Relaxed structures from a DFT study of MeCN adsorbed on α-cristobalite SiO2(101) with 4.9 single silanols per nm²

They can include metastable forms and reference structures, such as a clean host or a free molecule. Learned potentials proposed many of the starting structures, and made any amorphous part.

A slab (C2H19NO64Si32), relaxed in r2SCAN+rVV10 with the first 40 atoms held:
118
Lattice="12.8567 0 0 -2.0524 12.6918 0 0 0 29" pbc="T T F"
H 7.08 2.814 5
H 3.353 5.987 5
H -0.375 9.16 5
H 8.755 12.333 5
H 1.73 0.184 5.474
H 10.859 3.357 5.474
H 7.132 6.53 5.474
H 3.405 9.703 5.474
O 5.86 1.102 6.332
O 2.133 4.275 6.332
O 11.262 7.448 6.332
O 7.535 10.621 6.332
Si 6.589 2.542 6.355
Si 2.862 5.715 6.355
Si -0.866 8.888 6.355
Si 8.264 12.061 6.355
Si 2.254 0.294 6.843
O 9.267 0.518 6.773
Si 11.383 3.467 6.843
O 5.539 3.691 6.773
Si 7.656 6.64 6.843
O 1.812 6.864 6.773
Si 3.929 9.813 6.843
O 10.941 10.037 6.773
O 0 2.816 6.898
O 9.129 5.989 6.898
O 5.402 9.162 6.898
O 1.675 12.335 6.898
Si 5.232 0.017 7.345
O 2.383 1.84 7.29
Si 1.505 3.19 7.345
O 11.512 5.013 7.29
Si 10.634 6.363 7.345
O 7.785 8.186 7.29
Si 6.907 9.536 7.345
O 4.058 11.358 7.29
O 7.806 2.577 7.414
O 4.078 5.75 7.414
O 0.351 8.923 7.414
O 9.48 12.096 7.414
Si 9.103 1.718 7.845
O 10.407 2.672 7.867
Si 5.38 4.893 7.851
O 6.681 5.85 7.863
Si 1.651 8.064 7.853
O 2.953 9.02 7.863
Si 10.778 11.239 7.855
O -0.773 12.19 7.864
O 5.233 0.646 8.833
O 1.536 3.815 8.831
O 10.663 7.006 8.824
O 6.938 10.186 8.819
O 8.877 1.124 9.328
O 1.467 7.481 9.349
O 5.212 4.322 9.353
O 10.569 10.683 9.358
O 9.23 5.333 10.243
O 5.478 8.512 10.209
Si 4.585 0.422 10.294
O 0.12 2.135 10.268
Si 0.888 3.56 10.284
Si 10.009 6.754 10.271
Si 6.264 9.926 10.254
O 1.749 11.697 10.301
O 3.59 1.642 10.648
O -0.14 4.765 10.609
O 8.983 7.951 10.617
O 5.24 11.125 10.599
Si 9.395 1.323 10.845
Si 5.698 4.546 10.881
Si 1.945 7.691 10.884
Si 11.056 10.873 10.894
O 10.858 0.681 11.029
O 7.165 3.922 11.142
O 3.424 7.091 11.125
O -0.334 10.236 11.091
O 9.534 2.89 11.211
O 5.821 6.114 11.249
O 2.049 9.257 11.256
O -1.682 12.427 11.315
O 5.769 0.432 11.399
Si 12.379 1.111 11.378
O 2.045 3.594 11.413
Si 8.722 4.275 11.361
O 11.171 6.762 11.395
Si 4.968 7.48 11.357
O 7.419 9.938 11.386
Si 1.199 10.626 11.394
Si -0.365 5.894 11.749
Si 5.03 12.25 11.742
O 8.349 0.564 11.823
Si 3.392 2.776 11.797
O 4.655 3.783 11.843
O 0.906 6.891 11.832
Si 8.742 9.083 11.752
O 10.01 10.077 11.842
O 12.534 1.844 12.814
O 8.957 4.902 12.849
O 5.193 8.184 12.813
O 1.317 11.243 12.888
H 9.869 4.865 13.174
O -0.715 5.178 13.17
H 6.097 8.143 13.155
O 8.376 8.375 13.174
H 2.197 11.452 13.22
O 4.751 11.549 13.185
O 3.282 2.14 13.279
H -0.288 4.331 13.349
H 4.982 10.616 13.272
H 11.779 1.802 13.438
H 8.812 7.543 13.383
H 2.507 1.605 13.471
H 7.195 2.536 13.659
N 10.21 1.973 14.318
C 9.064 2.023 14.423
C 7.628 2.083 14.551
H 7.229 1.073 14.663
H 7.353 2.684 15.418

A slab (C2H19NO64Si32), relaxed in r2SCAN+rVV10 with the first 40 atoms held:
118
Lattice="12.8567 0 0 -2.0524 12.6918 0 0 0 29" pbc="T T F"
H 7.08 2.814 5
H 3.353 5.987 5
H -0.375 9.16 5
H 8.755 12.333 5
H 1.73 0.184 5.474
H 10.859 3.357 5.474
H 7.132 6.53 5.474
H 3.405 9.703 5.474
O 5.86 1.102 6.332
O 2.133 4.275 6.332
O 11.262 7.448 6.332
O 7.535 10.621 6.332
Si 6.589 2.542 6.355
Si 2.862 5.715 6.355
Si -0.866 8.888 6.355
Si 8.264 12.061 6.355
Si 2.254 0.294 6.843
O 9.267 0.518 6.773
Si 11.383 3.467 6.843
O 5.539 3.691 6.773
Si 7.656 6.64 6.843
O 1.812 6.864 6.773
Si 3.929 9.813 6.843
O 10.941 10.037 6.773
O 0 2.816 6.898
O 9.129 5.989 6.898
O 5.402 9.162 6.898
O 1.675 12.335 6.898
Si 5.232 0.017 7.345
O 2.383 1.84 7.29
Si 1.505 3.19 7.345
O 11.512 5.013 7.29
Si 10.634 6.363 7.345
O 7.785 8.186 7.29
Si 6.907 9.536 7.345
O 4.058 11.358 7.29
O 7.806 2.577 7.414
O 4.078 5.75 7.414
O 0.351 8.923 7.414
O 9.48 12.096 7.414
Si 9.107 1.72 7.851
O 10.408 2.677 7.862
Si 5.376 4.889 7.851
O 6.678 5.846 7.864
Si 1.652 8.067 7.854
O 2.954 9.02 7.864
Si 10.775 11.238 7.851
O -0.774 12.188 7.865
O 5.274 0.642 8.831
O 1.54 3.831 8.823
O 10.672 7.002 8.825
O 6.898 10.172 8.829
O 5.175 4.288 9.337
O 10.529 10.675 9.343
O 8.932 1.157 9.352
O 1.473 7.507 9.363
O 0.104 2.144 10.228
O 9.183 5.348 10.213
O 1.73 11.684 10.222
Si 4.604 0.389 10.273
Si 0.878 3.566 10.264
Si 9.99 6.751 10.26
O 5.464 8.535 10.296
Si 6.255 9.953 10.291
O 3.589 1.61 10.587
O -0.147 4.769 10.599
O 8.984 7.963 10.596
O 5.253 11.161 10.656
Si 9.405 1.381 10.885
Si 5.656 4.506 10.867
Si 1.927 7.717 10.903
Si 11.044 10.855 10.867
O -0.343 10.216 11.008
O 10.876 0.765 11.136
O 7.132 3.903 11.106
O 5.766 6.076 11.209
O 3.393 7.105 11.187
O 9.536 2.951 11.255
O 2.02 9.276 11.318
Si 1.173 10.655 11.346
O -1.673 12.414 11.274
O 5.736 0.39 11.423
Si 12.427 1.115 11.372
O 2.034 3.589 11.395
Si 8.67 4.307 11.351
O 11.142 6.733 11.399
Si 4.955 7.458 11.396
O 7.444 9.955 11.385
Si 3.355 2.717 11.744
Si -0.381 5.888 11.745
Si 8.748 9.079 11.749
O 8.342 0.634 11.83
O 4.615 3.73 11.837
O 0.873 6.912 11.842
O 10.025 10.067 11.846
Si 5.049 12.289 11.814
O -0.192 1.823 12.825
O 8.861 5.017 12.812
O 1.305 11.419 12.773
O 5.178 8.031 12.899
H 0.711 1.765 13.168
O 3.017 1.976 13.154
H -0.412 4.226 13.24
H 9.742 4.94 13.199
O -0.655 5.158 13.177
H 6.081 8.259 13.157
O 8.399 8.337 13.157
H 3.349 1.076 13.26
H 8.677 7.419 13.25
O 4.974 11.668 13.296
H 1.755 10.936 13.492
H 4.273 11.062 13.564
H 1.98 6.796 14.147
N 2.804 9.795 14.472
H 3.71 6.81 14.552
C 2.777 8.653 14.625
C 2.735 7.225 14.808
H 2.488 6.986 15.842

A slab (C2H19NO64Si32), relaxed in r2SCAN+rVV10 with the first 40 atoms held:
118
Lattice="12.8567 0 0 -2.0524 12.6918 0 0 0 29" pbc="T T F"
H 7.08 2.814 5
H 3.353 5.987 5
H -0.375 9.16 5
H 8.755 12.333 5
H 1.73 0.184 5.474
H 10.859 3.357 5.474
H 7.132 6.53 5.474
H 3.405 9.703 5.474
O 5.86 1.102 6.332
O 2.133 4.275 6.332
O 11.262 7.448 6.332
O 7.535 10.621 6.332
Si 6.589 2.542 6.355
Si 2.862 5.715 6.355
Si -0.866 8.888 6.355
Si 8.264 12.061 6.355
Si 2.254 0.294 6.843
O 9.267 0.518 6.773
Si 11.383 3.467 6.843
O 5.539 3.691 6.773
Si 7.656 6.64 6.843
O 1.812 6.864 6.773
Si 3.929 9.813 6.843
O 10.941 10.037 6.773
O 0 2.816 6.898
O 9.129 5.989 6.898
O 5.402 9.162 6.898
O 1.675 12.335 6.898
Si 5.232 0.017 7.345
O 2.383 1.84 7.29
Si 1.505 3.19 7.345
O 11.512 5.013 7.29
Si 10.634 6.363 7.345
O 7.785 8.186 7.29
Si 6.907 9.536 7.345
O 4.058 11.358 7.29
O 7.806 2.577 7.414
O 4.078 5.75 7.414
O 0.351 8.923 7.414
O 9.48 12.096 7.414
Si 9.107 1.72 7.852
O 10.409 2.676 7.863
Si 5.377 4.891 7.851
O 6.679 5.847 7.864
Si 1.65 8.065 7.85
O 2.953 9.019 7.865
Si 10.776 11.238 7.852
O -0.774 12.189 7.864
O 5.263 0.641 8.832
O 1.543 3.834 8.822
O 10.672 7.001 8.826
O 6.904 10.17 8.829
O 5.179 4.308 9.346
O 1.457 7.482 9.346
O 10.546 10.676 9.348
O 8.929 1.161 9.355
O 0.118 2.14 10.226
O 9.18 5.349 10.212
Si 4.605 0.41 10.283
Si 0.879 3.569 10.261
Si 9.989 6.752 10.26
O 5.452 8.547 10.298
Si 6.256 9.956 10.29
O 1.721 11.713 10.27
O 3.605 1.642 10.598
O -0.157 4.764 10.594
O 8.985 7.966 10.597
O 5.259 11.175 10.637
Si 9.411 1.385 10.886
Si 5.66 4.532 10.876
Si 1.923 7.702 10.88
Si 11.054 10.854 10.875
O -0.334 10.213 11.034
O 10.883 0.773 11.129
O 7.13 3.914 11.117
O 3.387 7.075 11.146
O 5.779 6.101 11.227
O 9.534 2.955 11.26
O 2.038 9.265 11.255
O -1.667 12.414 11.281
O 5.755 0.418 11.416
Si 12.435 1.117 11.37
O 2.031 3.606 11.398
Si 8.67 4.313 11.356
O 11.137 6.725 11.404
Si 4.934 7.468 11.391
O 7.44 9.953 11.389
Si 1.19 10.64 11.363
Si -0.38 5.885 11.741
O 8.357 0.631 11.84
Si 3.359 2.748 11.751
O 4.612 3.769 11.847
O 0.869 6.912 11.829
Si 8.747 9.079 11.753
O 10.023 10.071 11.845
Si 5.057 12.298 11.798
O -0.192 1.833 12.821
O 8.867 5.024 12.814
O 1.388 11.332 12.815
O 5.084 8.058 12.897
H 0.708 1.771 13.171
O 3.018 2.021 13.168
H -0.436 4.205 13.213
H 9.75 4.956 13.198
O -0.628 5.151 13.178
H 5.975 8.267 13.205
O 8.41 8.34 13.162
H 3.421 1.16 13.332
H 8.679 7.418 13.251
O 4.957 11.646 13.272
H 4.276 10.989 13.441
H 1.572 10.715 13.552
H 3.147 6.369 13.85
N 2.149 9.265 14.501
H 1.537 6.195 14.584
C 2.31 8.127 14.571
C 2.501 6.7 14.663
H 2.97 6.449 15.615

A slab (C2H19NO64Si32), relaxed in r2SCAN+rVV10 with the first 40 atoms held:
118
Lattice="12.8567 0 0 -2.0524 12.6918 0 0 0 29" pbc="T T F"
H 7.08 2.814 5
H 3.353 5.987 5
H -0.375 9.16 5
H 8.755 12.333 5
H 1.73 0.184 5.474
H 10.859 3.357 5.474
H 7.132 6.53 5.474
H 3.405 9.703 5.474
O 5.86 1.102 6.332
O 2.133 4.275 6.332
O 11.262 7.448 6.332
O 7.535 10.621 6.332
Si 6.589 2.542 6.355
Si 2.862 5.715 6.355
Si -0.866 8.888 6.355
Si 8.264 12.061 6.355
Si 2.254 0.294 6.843
O 9.267 0.518 6.773
Si 11.383 3.467 6.843
O 5.539 3.691 6.773
Si 7.656 6.64 6.843
O 1.812 6.864 6.773
Si 3.929 9.813 6.843
O 10.941 10.037 6.773
O 0 2.816 6.898
O 9.129 5.989 6.898
O 5.402 9.162 6.898
O 1.675 12.335 6.898
Si 5.232 0.017 7.345
O 2.383 1.84 7.29
Si 1.505 3.19 7.345
O 11.512 5.013 7.29
Si 10.634 6.363 7.345
O 7.785 8.186 7.29
Si 6.907 9.536 7.345
O 4.058 11.358 7.29
O 7.806 2.577 7.414
O 4.078 5.75 7.414
O 0.351 8.923 7.414
O 9.48 12.096 7.414
Si 1.646 8.065 7.85
Si 9.104 1.717 7.858
O 10.407 2.672 7.864
Si 5.378 4.895 7.858
O 6.683 5.845 7.863
O 2.953 9.015 7.865
Si 10.78 11.239 7.851
O -0.774 12.195 7.862
O 5.257 0.647 8.831
O 1.528 3.83 8.824
O 10.647 6.996 8.828
O 6.97 10.159 8.824
O 1.405 7.496 9.342
O 10.593 10.671 9.35
O 8.904 1.153 9.362
O 5.185 4.37 9.378
O 0.039 2.177 10.223
O 5.462 8.511 10.217
O 1.726 11.687 10.241
Si 4.59 0.398 10.275
Si 0.84 3.585 10.257
O 9.193 5.337 10.258
Si 9.972 6.76 10.269
Si 6.271 9.916 10.251
O 5.254 11.147 10.503
O 3.595 1.625 10.613
O -0.171 4.798 10.588
O 8.962 7.971 10.604
Si 9.352 1.346 10.909
Si 5.625 4.586 10.924
Si 1.893 7.695 10.871
Si 11.047 10.893 10.888
O 3.366 7.072 11.054
O 10.836 0.766 11.157
O 7.096 3.984 11.189
O -0.341 10.281 11.152
O 9.437 2.91 11.304
O 2.024 9.257 11.261
O -1.691 12.461 11.26
O 5.74 0.373 11.414
Si 12.384 1.145 11.373
O 1.993 3.586 11.391
Si 8.654 4.317 11.404
O 5.719 6.143 11.357
O 11.133 6.779 11.398
Si 4.882 7.532 11.38
O 7.404 9.933 11.402
Si 1.208 10.645 11.379
Si -0.407 5.908 11.745
Si 5.018 12.187 11.723
O 8.315 0.525 11.848
Si 3.328 2.745 11.752
O 0.863 6.907 11.841
Si 8.739 9.091 11.763
O 9.987 10.12 11.823
O 4.571 3.776 11.853
O -0.236 1.849 12.827
N 5.007 8.448 12.821
O 1.448 11.324 12.843
O 8.903 5.009 12.863
H 4.788 10.314 12.863
O 4.741 11.29 13.059
H 0.666 1.795 13.171
O 2.988 2.02 13.171
H 9.814 4.972 13.187
O -0.754 5.165 13.153
O 8.505 8.375 13.197
H 2.351 11.262 13.181
H 3.341 1.135 13.313
H -0.418 4.269 13.276
H 8.837 7.478 13.297
H 4.902 5.983 14.046
C 5.372 8.067 13.986
H 6.621 6.359 14.056
C 5.648 6.671 14.442
H 5.446 9.85 14.623
O 5.551 8.949 14.973
H 5.67 6.621 15.527
